Relaxed point defects in MgSnN2 (I41/amd)

Each is one defect in a periodic cell, named by the atoms that it adds and removes. Nearby atoms may have rearranged, and its site needn't be the most stable one. Unless it was free, the lattice is the bulk crystal's, which may come from another functional.

N in place of one Mg atom (Mg19N41Sn20, charge -2, atomic moments summing to 0.7 μB), loosely relaxed in r2SCAN:
80
Lattice="-8.9187 4.4593 0 -4.4593 -8.9187 0 4.4593 0 8.9757" pbc="T T T"
N -4.029 -3.685 0.597
N -6.844 -5.612 1.04
N -10.941 -1.178 1.024
Mg -8.965 -5.622 1.105
Sn -6.823 -3.434 1.146
Sn -2.071 -3.426 1.093
Sn -11.21 -3.3 1.106
Mg -8.871 -1.157 1.097
N -2.261 -1.162 1.054
N -6.723 -1.088 1.055
Mg -4.47 -1.06 1.146
Sn -6.682 1.094 1.126
Sn -2.169 1.145 1.122
Mg -8.911 3.313 1.137
N -6.685 3.313 1.053
N -4.458 -7.965 1.21
N -8.944 -3.39 1.198
N -8.882 1.118 1.211
N -4.467 1.077 1.201
N -4.829 -3.121 1.481
Sn -4.468 -7.775 3.338
Mg -6.664 -5.584 3.334
Mg -2.279 -5.583 3.281
N -11.161 -3.36 3.282
N -2.245 -3.379 3.289
Mg -2.241 -1.149 3.343
N -6.696 1.094 3.308
N -2.224 1.1 3.289
N -8.942 -5.617 3.446
Sn -8.954 -3.393 3.368
N -6.773 -3.375 3.372
Mg -6.681 -1.157 3.368
N -8.927 -1.132 3.431
N -0.007 -1.147 3.446
Sn -8.908 1.097 3.386
Sn -4.449 1.097 3.369
Mg -6.703 3.328 3.361
Sn -4.476 -3.404 3.484
N -4.459 -1.109 3.491
N -4.469 -5.594 3.572
N -8.957 -3.4 5.521
N -0.006 -3.36 5.52
Sn -8.927 -1.181 5.548
N -4.429 1.107 5.522
N 0.001 1.074 5.53
Mg -2.239 -7.827 5.628
Mg -6.72 -3.374 5.622
N -4.462 -3.359 5.589
Mg -2.237 -3.381 5.619
Sn -4.466 -1.12 5.636
Sn -0.002 -1.114 5.594
Mg -6.656 1.086 5.61
Mg -2.218 1.092 5.607
Sn -4.462 3.322 5.615
N -6.704 -5.603 5.709
Sn -4.445 -5.627 5.669
N -2.237 -5.602 5.715
N -6.675 -1.15 5.686
N -2.219 -1.142 5.69
N 2.222 -1.129 5.685
N 0.009 -5.65 7.61
Mg 0.007 -3.409 7.643
N -4.472 -5.607 7.786
Mg -4.479 -3.366 7.838
N -4.428 -1.144 7.769
N 0.003 -1.148 7.768
N -6.546 1.089 7.804
Mg -4.419 1.086 7.795
N -4.457 3.324 7.781
N -2.231 -7.842 7.94
Mg -0.005 -7.814 7.886
Sn -6.697 -5.592 7.866
Sn -2.149 -5.592 7.897
N -6.7 -3.375 7.924
N -2.23 -3.373 7.934
Sn -2.217 -1.158 7.865
Sn 2.23 -1.171 7.867
Sn -6.751 -1.117 7.879
N -2.218 1.09 7.924
Mg 0.014 1.092 7.871

N in place of one Sn atom (Mg20N41Sn19, charge +1), loosely relaxed in r2SCAN:
80
Lattice="-8.9187 4.4593 0 -4.4593 -8.9187 0 4.4593 0 8.9757" pbc="T T T"
N -4.471 -7.818 0.936
N -6.683 -1.153 1.03
N -11.149 -1.138 1.045
N -2.255 -1.132 1.033
Mg -4.44 -5.667 1.091
N -6.681 -5.565 1.071
Sn -6.64 -3.366 1.099
Sn -2.216 -3.351 1.104
Sn -11.304 -3.348 1.105
Mg -8.927 -1.143 1.096
Mg -4.453 -1.079 1.129
Sn -6.717 1.112 1.12
N -6.722 3.366 1.072
Mg -8.955 -5.577 1.155
N -4.448 -3.403 1.229
Mg -0.016 -1.048 1.23
N -8.921 1.071 1.168
N -4.512 1.119 1.186
Sn -2.09 1.111 1.217
N -9.018 -3.351 1.26
Mg -2.157 -5.525 3.311
N -6.608 -3.427 3.277
N -2.274 -3.403 3.277
Sn -4.416 -3.176 3.344
Sn -8.919 1.096 3.35
N -6.692 1.08 3.286
Sn -4.497 1.124 3.328
N -2.408 1.129 3.304
N -2.659 -7.771 3.444
Mg -6.673 -5.684 3.368
Sn -8.751 -3.369 3.368
N -0.027 -1.287 3.405
N -8.927 -1.171 3.442
Mg -6.683 -1.095 3.363
N -4.478 -1.102 3.446
Mg -2.153 -1.016 3.361
Mg -6.797 3.333 3.371
N -4.288 -6.065 3.476
N -9.017 -5.505 3.451
N -3.822 -7.258 3.926
N -4.304 -7.7 5.135
N -4.445 -3.355 5.468
N -0.015 -3.39 5.538
N -8.926 -3.347 5.495
Sn 0.014 -1.137 5.493
N -4.498 1.12 5.525
Mg -2.255 1.134 5.461
Sn -0.001 -5.573 5.607
Mg -6.674 -3.347 5.638
Mg -2.22 -3.348 5.599
Sn -4.461 -1.058 5.619
Mg -6.703 1.105 5.614
Sn -4.492 3.312 5.593
Mg -2.155 -7.832 5.718
N -6.652 -5.585 5.66
N -2.267 -5.591 5.685
Sn -4.479 -5.48 5.697
N -6.684 -1.133 5.671
N -2.214 -1.075 5.667
N 2.212 -1.114 5.694
N -0.007 -5.572 7.74
N -0.011 -1.061 7.677
N -4.468 3.323 7.712
N -4.472 -5.592 7.808
Mg -8.923 -3.364 7.84
Mg 0 -3.355 7.784
Sn -6.693 -1.13 7.843
N -4.455 -1.134 7.759
Sn -2.218 -1.099 7.828
Mg -4.465 1.12 7.841
N -2.278 -7.802 7.926
Sn -6.736 -5.578 7.864
Sn -2.219 -5.603 7.875
N -6.658 -3.355 7.888
N -2.25 -3.357 7.931
N 2.206 -3.356 7.93
Mg -4.472 -3.334 7.918
Sn 2.221 -1.106 7.855
N -2.214 1.127 7.907
Mg 0.011 1.124 8.064

N in place of one Sn atom (Mg20N41Sn19, charge -1), loosely relaxed in r2SCAN:
80
Lattice="-8.9187 4.4593 0 -4.4593 -8.9187 0 4.4593 0 8.9757" pbc="T T T"
N -6.658 -5.595 1.043
N -11.184 -1.152 1.045
N -6.689 -1.118 1.025
N -2.207 -1.089 1.047
N -6.732 3.38 1.041
Mg -8.92 -5.57 1.12
N -8.83 -3.351 1.146
Sn -10.923 -3.345 1.149
Sn -6.664 -3.33 1.106
Sn -2.241 -3.336 1.136
Mg -8.892 -1.103 1.107
Mg -4.491 -1.129 1.115
Sn -6.726 1.1 1.129
Mg -4.466 -5.435 1.186
N -4.457 -3.295 1.184
N -8.942 1.072 1.19
N -4.553 1.124 1.158
Sn -2.457 1.113 1.166
Mg -8.928 3.206 1.175
N -4.455 -7.834 1.488
N -4.48 -7.854 2.657
Mg -6.635 -5.635 3.345
Mg -2.29 -5.628 3.339
N -10.976 -3.341 3.255
N -6.709 -3.331 3.277
N -2.234 -3.345 3.284
N -6.681 1.102 3.281
N -2.398 1.105 3.267
Mg -6.745 3.402 3.339
N -8.92 -5.577 3.428
N -4.471 -5.423 3.399
Sn -8.864 -3.354 3.382
Sn -0.026 -3.372 3.404
Sn -4.446 -3.319 3.404
N 0.003 -1.257 3.402
N -8.899 -1.097 3.431
Mg -6.695 -1.115 3.37
N -4.49 -1.13 3.443
Mg -2.183 -1.062 3.358
Sn -4.523 1.122 3.398
Mg -2.312 -7.799 5.427
Sn -4.46 -5.705 5.511
Sn -0.002 -0.97 5.511
Mg -2.174 1.122 5.504
Sn -0.011 -5.565 5.606
Mg -6.658 -3.357 5.58
N -0.004 -3.369 5.569
N -8.893 -3.342 5.555
N -4.465 -3.321 5.574
Mg -2.228 -3.345 5.61
Sn -4.464 -1.111 5.62
Mg -6.725 1.133 5.629
N -4.497 1.12 5.568
Sn -4.465 3.336 5.598
N -6.703 -5.571 5.679
N -2.225 -5.598 5.677
N -6.7 -1.119 5.701
N -2.237 -1.093 5.673
N 2.236 -1.088 5.678
N 0.004 1.121 5.755
Mg -8.928 -3.35 7.691
Sn -6.69 -5.585 7.84
N -4.465 -5.557 7.766
Sn -2.24 -5.595 7.839
N -0.005 -5.606 7.807
Mg -4.42 -3.364 7.784
Mg -0.004 -3.316 7.802
N -4.468 -1.123 7.786
Sn -2.212 -1.103 7.828
N 0.003 -1.117 7.753
Sn 2.212 -1.087 7.841
Mg -4.473 1.109 7.837
Mg -0.044 1.123 7.832
N -4.471 3.365 7.797
N -2.209 -3.352 7.918
Sn -6.707 -1.119 7.858
N -6.741 -3.351 8.003
N 2.219 -3.339 7.953
N -2.279 1.122 7.968
N -2.163 -7.802 8.056

N in place of one Sn atom (Mg20N41Sn19, charge -3, atomic moments summing to 1.5 μB), loosely relaxed in r2SCAN:
80
Lattice="-8.9187 4.4593 0 -4.4593 -8.9187 0 4.4593 0 8.9757" pbc="T T T"
N -4.131 -7.833 0.808
N -6.69 -1.12 1.044
N -6.677 3.341 1.049
Mg -8.918 -5.58 1.137
N -6.688 -5.575 1.064
Sn -6.668 -3.353 1.129
Sn -2.234 -3.336 1.147
N -11.139 -1.109 1.053
Mg -8.896 -1.099 1.12
Mg -4.485 -1.132 1.142
N -2.228 -1.113 1.066
Sn -6.72 1.119 1.133
Mg -4.461 -5.558 1.244
Sn -10.968 -3.343 1.158
N -8.846 -3.349 1.161
N -4.464 -3.329 1.192
Mg 0.002 -1.127 1.238
N -8.924 1.106 1.191
N -4.537 1.109 1.168
Sn -2.408 1.108 1.265
N -4.816 -7.767 1.908
Mg -2.3 -5.639 3.348
N -10.972 -3.325 3.279
N -6.724 -3.332 3.304
N -2.233 -3.348 3.304
N -6.691 1.096 3.299
Mg -6.631 -5.659 3.387
N -8.944 -5.569 3.448
N -4.472 -5.408 3.432
Sn -8.879 -3.359 3.391
Sn -0.029 -3.356 3.411
Sn -4.446 -3.327 3.415
N 0.007 -1.271 3.426
N -8.899 -1.084 3.444
Mg -6.702 -1.123 3.386
Mg -2.173 -1.038 3.388
Sn -4.568 1.121 3.421
N -2.52 1.099 3.381
Mg -6.766 3.435 3.351
N -4.506 -1.154 3.454
Mg -2.317 -7.802 5.435
Sn -4.457 -5.711 5.526
Sn -0.002 -0.977 5.522
Mg -2.181 1.115 5.522
Sn -0.009 -5.569 5.614
Mg -6.648 -3.361 5.637
Mg -2.228 -3.352 5.628
N -0.009 -3.367 5.587
N -8.899 -3.34 5.575
N -4.445 -3.317 5.583
Sn -4.462 -1.108 5.631
N -4.539 1.112 5.607
Sn -4.467 3.335 5.606
N -6.701 -5.581 5.691
N -2.221 -5.601 5.698
N -6.695 -1.112 5.707
N -2.241 -1.105 5.693
N 2.23 -1.088 5.702
Mg -6.734 1.133 5.663
N 0.004 1.113 5.767
Mg -8.912 -3.35 7.738
Sn -6.679 -5.572 7.85
N -4.451 -5.566 7.767
N 0.001 -5.577 7.782
Mg -4.425 -3.364 7.799
Mg -0.003 -3.332 7.83
N -4.453 -1.107 7.801
Sn -2.211 -1.107 7.846
N 0 -1.128 7.77
Mg -4.472 1.123 7.849
N -4.46 3.343 7.764
Sn -2.234 -5.618 7.867
N -2.213 -3.354 7.933
N -6.608 -3.347 7.909
Sn -6.698 -1.128 7.871
Sn 2.219 -1.072 7.871
Mg -0.016 1.118 7.86
N 2.217 -3.335 7.961
N -2.268 1.117 7.962
N -2.195 -7.806 8.091

N in place of one Sn atom (Mg20N41Sn19, charge -5), loosely relaxed in r2SCAN:
80
Lattice="-8.9187 4.4593 0 -4.4593 -8.9187 0 4.4593 0 8.9757" pbc="T T T"
N -4.433 -7.806 0.963
N -6.664 -5.554 1.035
N -11.16 -1.105 1.025
N -6.679 -1.128 1.006
N -2.227 -1.139 1.016
N -6.701 3.338 1.025
Mg -8.919 -5.55 1.107
Sn -6.679 -3.351 1.081
N -8.873 -3.319 1.144
N -4.457 -3.315 1.129
Sn -2.226 -3.341 1.096
Mg -8.925 -1.145 1.065
Mg -4.443 -1.098 1.089
N -8.929 1.028 1.098
Sn -6.707 1.118 1.114
N -4.513 1.112 1.147
Mg -4.46 -5.64 1.21
Sn -11.277 -3.354 1.187
Mg 0.007 -1.076 1.169
Sn -2.051 1.116 1.222
Mg -6.625 -5.634 3.348
Mg -2.324 -5.641 3.336
Sn -8.9 -3.359 3.316
N -2.242 -3.369 3.27
N -10.964 -3.32 3.258
N -6.718 -3.317 3.272
Sn -4.446 -3.317 3.324
N 0.018 -1.408 3.276
Mg -6.679 -1.125 3.335
Mg -2.111 -1.046 3.343
Sn -8.939 1.03 3.299
N -6.653 1.066 3.279
Sn -4.483 1.13 3.312
N -2.417 1.109 3.269
Mg -6.791 3.427 3.327
N -8.923 -5.569 3.396
N -4.482 -5.399 3.392
N -4.478 -1.16 3.408
N -8.886 -1.09 3.411
N -0.006 0.68 4.873
Mg -2.441 -7.809 5.362
Sn 0.02 -1.228 5.446
Mg -2.022 1.104 5.405
Sn -4.466 -5.466 5.536
N 0.013 -3.379 5.545
N -8.915 -3.331 5.536
N -4.475 1.096 5.522
N -6.736 -5.536 5.65
N -2.189 -5.544 5.647
Mg -6.703 -3.334 5.598
N -4.472 -3.313 5.557
Mg -2.226 -3.347 5.6
Sn -8.939 -1.138 5.588
Sn -4.443 -1.094 5.588
Mg -6.678 1.102 5.588
Sn -4.457 3.34 5.575
N -6.686 -1.12 5.667
N -2.276 -1.143 5.656
N -6.634 3.329 5.664
N -4.441 -7.4 6.06
N -0.004 -5.56 7.737
N 0.008 -1.118 7.745
N -4.459 3.319 7.743
Sn -6.662 -5.586 7.825
Sn -2.262 -5.624 7.829
Mg -8.926 -3.353 7.835
Mg 0 -3.351 7.828
Sn -6.708 -1.133 7.843
N -4.467 -1.115 7.762
Sn -2.194 -1.09 7.805
Sn 2.22 -1.069 7.821
Mg -4.454 1.115 7.824
N -4.459 -5.452 7.885
N 2.222 -3.351 7.899
N -6.676 -3.338 7.927
Mg -4.466 -3.326 7.887
N -2.208 -3.337 7.886
N -2.219 -7.805 8.045
N -2.265 1.112 7.955
Mg 0.024 1.137 7.996

N in place of one Sn atom (Mg20N41Sn19, charge +2, atomic moments summing to 0.7 μB), loosely relaxed in r2SCAN:
80
Lattice="-8.9187 4.4593 0 -4.4593 -8.9187 0 4.4593 0 8.9757" pbc="T T T"
N -4.485 -7.833 1.013
N -11.156 -1.155 1.041
N -6.677 -1.149 1.028
N -2.255 -1.123 1.035
N -6.671 -5.575 1.067
Mg -4.441 -5.623 1.076
Sn -6.635 -3.362 1.098
Sn -11.22 -3.348 1.105
Sn -2.224 -3.347 1.109
Mg -8.919 -1.139 1.097
Mg -4.459 -1.086 1.127
Sn -6.72 1.107 1.124
N -6.723 3.38 1.078
Mg -8.954 -5.567 1.158
N -4.447 -3.394 1.232
Mg -0.021 -1.095 1.245
N -8.927 1.067 1.176
N -4.504 1.124 1.18
Sn -2.198 1.109 1.191
N -8.998 -3.348 1.256
Mg -2.162 -5.529 3.313
N -6.605 -3.425 3.273
N -2.279 -3.41 3.276
N -6.689 1.082 3.284
Sn -4.507 1.126 3.336
N -2.399 1.129 3.291
N -2.691 -7.788 3.418
Mg -6.671 -5.681 3.363
N -9.005 -5.506 3.446
Sn -8.738 -3.369 3.372
Sn -4.418 -3.169 3.352
N -0.029 -1.294 3.404
N -8.928 -1.174 3.441
Mg -6.681 -1.092 3.366
N -4.476 -1.093 3.45
Mg -2.153 -1.017 3.363
Sn -8.925 1.084 3.358
Mg -6.797 3.329 3.376
N -4.292 -6.078 3.458
N -3.829 -7.262 3.908
N -4.297 -7.699 5.11
N -4.446 -3.36 5.478
N -0.013 -3.392 5.545
N -8.925 -3.346 5.497
Sn 0.013 -1.137 5.496
N -4.482 1.133 5.527
Mg -2.247 1.141 5.453
Sn 0 -5.572 5.607
Mg -6.669 -3.346 5.635
Mg -2.219 -3.348 5.6
Sn -4.457 -1.058 5.618
Mg -6.703 1.105 5.615
Sn -4.49 3.319 5.593
Mg -2.158 -7.833 5.705
N -6.657 -5.583 5.662
N -2.268 -5.596 5.681
Sn -4.483 -5.483 5.687
N -6.682 -1.131 5.675
N -2.212 -1.067 5.667
N 2.216 -1.115 5.696
N -0.006 -1.053 7.675
N -4.466 3.348 7.741
N -4.473 -5.595 7.802
N -0.007 -5.593 7.759
Mg -8.92 -3.352 7.779
Mg 0.001 -3.356 7.781
Sn -6.69 -1.124 7.841
N -4.455 -1.138 7.757
Sn -2.212 -1.096 7.826
N -2.249 -7.804 7.936
Sn -6.728 -5.587 7.864
Sn -2.228 -5.594 7.868
N -6.692 -3.358 7.907
N -2.243 -3.357 7.931
N 2.208 -3.359 7.935
Mg -4.463 -3.335 7.909
Sn 2.215 -1.117 7.856
Mg -4.466 1.118 7.864
N -2.221 1.13 7.925
Mg -0.001 1.127 8.048

N in place of one Sn atom (Mg20N41Sn19, charge -2, atomic moments summing to 0.7 μB), loosely relaxed in r2SCAN:
80
Lattice="-8.9187 4.4593 0 -4.4593 -8.9187 0 4.4593 0 8.9757" pbc="T T T"
N -6.67 -5.581 1.045
N -11.173 -1.132 1.047
N -6.69 -1.12 1.026
N -2.217 -1.105 1.049
N -6.718 3.359 1.043
Mg -8.92 -5.574 1.119
N -8.857 -3.35 1.135
Sn -6.675 -3.337 1.102
Sn -2.24 -3.336 1.135
Mg -8.903 -1.11 1.108
Mg -4.482 -1.123 1.118
Sn -6.715 1.106 1.123
N -4.528 1.118 1.143
Mg -4.468 -5.473 1.196
Sn -11.006 -3.348 1.159
N -4.462 -3.305 1.184
N -8.935 1.079 1.189
Sn -2.374 1.113 1.185
Mg -8.927 3.241 1.186
N -4.454 -7.827 1.384
N -4.457 -7.854 2.625
Mg -2.288 -5.635 3.346
N -10.925 -3.331 3.273
N -6.712 -3.329 3.276
N -2.235 -3.344 3.288
N -6.677 1.103 3.282
N -2.458 1.103 3.291
Mg -6.745 3.419 3.346
N -8.924 -5.573 3.43
Mg -6.638 -5.644 3.354
N -4.473 -5.417 3.402
Sn -8.853 -3.357 3.371
Sn -0.023 -3.371 3.404
Sn -4.45 -3.318 3.406
N 0.004 -1.266 3.405
N -8.891 -1.086 3.431
Mg -6.694 -1.114 3.37
N -4.499 -1.14 3.442
Mg -2.185 -1.049 3.364
Sn -4.53 1.129 3.383
Mg -2.309 -7.801 5.429
Sn -4.462 -5.708 5.507
Sn -0.006 -0.969 5.507
Mg -2.175 1.12 5.485
Sn -0.008 -5.574 5.602
Mg -6.66 -3.359 5.6
N -0.004 -3.374 5.572
N -8.885 -3.343 5.561
N -4.465 -3.319 5.577
Mg -2.231 -3.348 5.612
Sn -4.466 -1.107 5.614
Mg -6.724 1.131 5.632
N -4.509 1.12 5.575
Sn -4.467 3.336 5.595
N -6.706 -5.574 5.683
N -2.223 -5.597 5.682
N -6.701 -1.117 5.705
N -2.242 -1.098 5.675
N 2.233 -1.093 5.683
N 0.002 1.12 5.761
Mg -8.927 -3.349 7.711
Sn -6.685 -5.582 7.845
N -4.463 -5.556 7.758
Sn -2.243 -5.598 7.845
N -0.005 -5.604 7.806
Mg -4.437 -3.361 7.807
Mg -0.004 -3.32 7.811
N -4.466 -1.117 7.781
Sn -2.211 -1.099 7.83
N 0.002 -1.123 7.752
Sn 2.211 -1.087 7.848
Mg -4.472 1.115 7.84
Mg -0.025 1.121 7.846
N -4.469 3.367 7.795
N -2.211 -3.348 7.912
N 2.219 -3.342 7.95
Sn -6.703 -1.122 7.864
N -2.176 -7.803 8.036
N -6.727 -3.348 7.98
N -2.279 1.123 7.96

N in place of one Sn atom (Mg20N41Sn19, charge -4, atomic moments summing to 0.7 μB), loosely relaxed in r2SCAN:
80
Lattice="-8.9187 4.4593 0 -4.4593 -8.9187 0 4.4593 0 8.9757" pbc="T T T"
N -4.444 -7.81 0.961
N -6.668 -5.559 1.035
N -11.159 -1.108 1.027
N -6.677 -1.123 1.005
N -2.23 -1.135 1.016
N -6.701 3.336 1.026
Mg -8.917 -5.552 1.1
N -8.878 -3.323 1.143
Sn -6.677 -3.349 1.084
N -4.457 -3.314 1.128
Sn -2.227 -3.346 1.095
Mg -8.927 -1.146 1.065
Mg -4.443 -1.101 1.094
N -8.923 1.035 1.099
Sn -6.705 1.117 1.104
N -4.5 1.11 1.145
Mg -4.461 -5.643 1.21
Sn -11.284 -3.354 1.194
Mg 0.003 -1.073 1.183
Sn -2.061 1.113 1.219
Mg -6.618 -5.638 3.346
Mg -2.325 -5.645 3.34
Sn -8.897 -3.362 3.308
N -2.242 -3.367 3.269
N -10.973 -3.334 3.279
N -6.718 -3.32 3.271
Sn -4.448 -3.315 3.318
N 0.017 -1.398 3.3
Mg -6.68 -1.126 3.335
Mg -2.129 -1.061 3.336
Sn -8.94 1.028 3.297
N -6.653 1.068 3.275
Sn -4.481 1.126 3.307
N -2.404 1.099 3.288
Mg -6.776 3.407 3.323
N -8.917 -5.576 3.401
N -4.479 -5.398 3.396
N -4.475 -1.158 3.409
N -8.891 -1.097 3.413
N -0.003 0.727 4.888
Mg -2.271 -7.8 5.421
Sn -4.465 -5.438 5.535
N 0.01 -3.39 5.544
N -8.915 -3.335 5.535
Sn 0.016 -1.249 5.456
N -4.472 1.1 5.525
Mg -2.191 1.118 5.452
Mg -6.707 -3.33 5.591
N -4.466 -3.298 5.554
Mg -2.224 -3.348 5.595
Sn -8.931 -1.129 5.584
Sn -4.452 -1.101 5.584
Mg -6.674 1.097 5.587
Sn -4.458 3.341 5.571
N -6.719 -5.553 5.66
N -2.206 -5.568 5.658
N -6.686 -1.12 5.67
N -2.254 -1.117 5.653
N -6.658 3.349 5.658
N 0.006 1.487 6.005
N -0.002 -5.561 7.73
N 0.008 -1.11 7.716
N -4.464 3.322 7.73
Sn -6.671 -5.568 7.834
Sn -2.25 -5.609 7.838
Mg -8.921 -3.35 7.839
Mg 0.003 -3.353 7.834
Sn -6.707 -1.136 7.846
N -4.458 -1.112 7.753
Sn -2.195 -1.092 7.809
Sn 2.222 -1.075 7.824
Mg -4.459 1.117 7.833
N -4.458 -5.469 7.854
N -6.675 -3.338 7.929
Mg -4.467 -3.326 7.891
N -2.21 -3.335 7.885
N 2.223 -3.348 7.9
N -2.249 1.121 7.927
N -2.23 -7.8 7.999
Mg 0.023 1.132 7.996

Mg in place of one N atom (Mg21N39Sn20, charge +1), loosely relaxed in r2SCAN:
80
Lattice="-8.9187 4.4593 0 -4.4593 -8.9187 0 4.4593 0 8.9757" pbc="T T T"
Mg -4.872 -8.529 0.358
N -2.234 -5.5 1.046
N -6.686 -1.13 1.043
Mg -9.01 -5.523 1.13
N -6.662 -5.542 1.071
Mg -4.427 -5.449 1.135
Sn -11.249 -3.296 1.069
Sn -6.701 -3.325 1.128
Sn -2.2 -3.341 1.137
Mg -8.929 -1.139 1.113
Mg -4.497 -1.123 1.148
N -1.989 -1.026 1.075
Sn -6.684 1.054 1.12
N -6.723 3.244 1.075
N -8.975 -3.34 1.157
N -4.434 -3.283 1.19
N -8.898 0.977 1.211
N -4.532 1.091 1.192
Sn -2.512 1.249 1.334
Mg -8.769 2.919 1.497
Sn -4.516 -7.781 3.29
Mg -2.246 -5.582 3.342
N -11.149 -3.326 3.317
Sn -8.956 -3.342 3.317
N -6.708 -3.334 3.279
N -2.215 -3.332 3.298
N -6.706 1.092 3.325
N -8.949 -5.564 3.436
Mg -6.704 -5.541 3.43
N -4.466 -5.514 3.437
Sn -4.432 -3.326 3.364
N -8.923 -1.116 3.446
Mg -6.692 -1.13 3.389
Mg -2.228 -1.102 3.414
N -2.436 1.135 3.416
Mg -6.682 3.374 3.397
Sn -0.007 -3.428 3.45
N 0.016 -1.222 3.504
N -4.462 -1.117 3.451
Sn -4.573 1.117 3.481
N -8.922 -3.326 5.425
Mg -2.243 -7.789 5.478
Mg -6.586 -3.341 5.524
N -4.405 -3.339 5.511
N 0.005 1.118 5.508
Sn -4.442 -5.577 5.61
Sn 0.007 -5.528 5.587
Mg -2.225 -3.344 5.637
N 0.002 -3.348 5.603
Sn -4.449 -1.117 5.625
Sn 0.007 -1.097 5.627
N -4.509 1.142 5.637
Mg -2.247 1.129 5.633
Sn -4.448 3.356 5.6
N -6.68 -5.579 5.681
N -2.213 -5.589 5.715
N -6.68 -1.084 5.682
N -2.214 -1.112 5.704
N 2.24 -1.073 5.719
Mg -6.697 1.128 5.67
Mg -8.63 -3.171 7.346
N -6.562 -3.333 7.688
N -4.428 -5.612 7.788
N 0.042 -5.577 7.775
Mg -4.442 -3.351 7.829
Sn -6.634 -1.099 7.847
N -4.437 -1.112 7.775
N 0.032 -1.076 7.803
Mg -0.04 1.124 7.844
N -4.419 3.487 7.789
Sn -6.67 -5.555 7.857
Sn -2.194 -5.59 7.876
Mg 0.016 -3.327 7.861
Sn -2.231 -1.112 7.855
Sn 2.226 -1.104 7.862
Mg -4.442 1.119 7.853
N -2.237 1.113 7.924
N -2.211 -3.347 7.955
N 2.252 -3.298 7.957
N -2.033 -7.788 8.14

Mg in place of one N atom (Mg21N39Sn20, charge +3), loosely relaxed in r2SCAN:
80
Lattice="-8.9187 4.4593 0 -4.4593 -8.9187 0 4.4593 0 8.9757" pbc="T T T"
Mg -4.614 -8.635 0.241
N -6.679 -1.123 1.041
N -6.657 -5.556 1.055
N -2.275 -5.585 1.055
Mg -8.944 -5.55 1.132
Sn -2.225 -3.363 1.145
Sn -6.66 -3.318 1.126
Mg -8.903 -1.132 1.12
Mg -4.483 -1.113 1.135
N -1.992 -1.02 1.057
Sn -6.697 1.062 1.133
N -6.851 3.382 1.059
Mg -4.457 -5.441 1.156
Sn -11.041 -3.298 1.184
N -8.914 -3.35 1.179
N -4.423 -3.285 1.211
N -8.924 0.968 1.247
N -4.501 1.13 1.206
Sn -2.424 1.202 1.226
Mg -8.873 2.898 1.562
Sn -4.472 -7.789 3.298
N -11.12 -3.334 3.295
Sn -8.88 -3.345 3.339
N -6.677 -3.335 3.271
N -2.221 -3.336 3.304
N -6.698 1.113 3.291
N -2.27 1.137 3.332
N -8.923 -5.579 3.422
Mg -6.679 -5.557 3.395
Mg -2.245 -5.567 3.379
N -4.457 -5.55 3.435
Sn -0.005 -3.427 3.446
Sn -4.438 -3.324 3.384
N -8.916 -1.121 3.444
Mg -6.672 -1.118 3.372
Mg -2.231 -1.102 3.432
Sn -4.514 1.115 3.423
Mg -6.676 3.351 3.417
N -4.448 -1.105 3.454
N 0.004 -1.145 3.516
N -8.904 -3.34 5.407
Mg -2.25 -7.794 5.479
Mg -6.65 -3.344 5.505
N 0.01 1.128 5.502
Sn -4.46 -5.579 5.613
Sn 0.004 -5.485 5.572
N -4.472 -3.347 5.559
Mg -2.24 -3.329 5.647
N 0.007 -3.325 5.573
Sn -4.462 -1.107 5.632
Sn 0.006 -1.085 5.634
N -4.471 1.124 5.564
Mg -2.235 1.125 5.605
Sn -4.452 3.338 5.586
N -6.681 -5.551 5.694
N -2.224 -5.582 5.711
N -6.694 -1.118 5.704
N -2.224 -1.105 5.715
N 2.235 -1.083 5.696
Mg -6.681 1.13 5.652
Mg -8.871 -3.05 7.291
N -4.454 3.347 7.732
N -4.465 -5.587 7.804
N 0.011 -5.507 7.759
Mg -4.42 -3.349 7.843
N -4.483 -1.141 7.791
N 0.039 -1.064 7.805
Sn 2.24 -1.122 7.846
Mg -4.462 1.115 7.847
Mg -0.064 1.128 7.835
Sn -6.716 -5.586 7.852
Sn -2.21 -5.549 7.867
Mg 0.013 -3.311 7.851
Sn -6.689 -1.088 7.867
Sn -2.24 -1.112 7.858
N -6.905 -3.355 8.034
N -2.217 -3.332 7.955
N 2.242 -3.323 7.969
N -2.246 1.117 7.959
N -1.95 -7.795 8.084
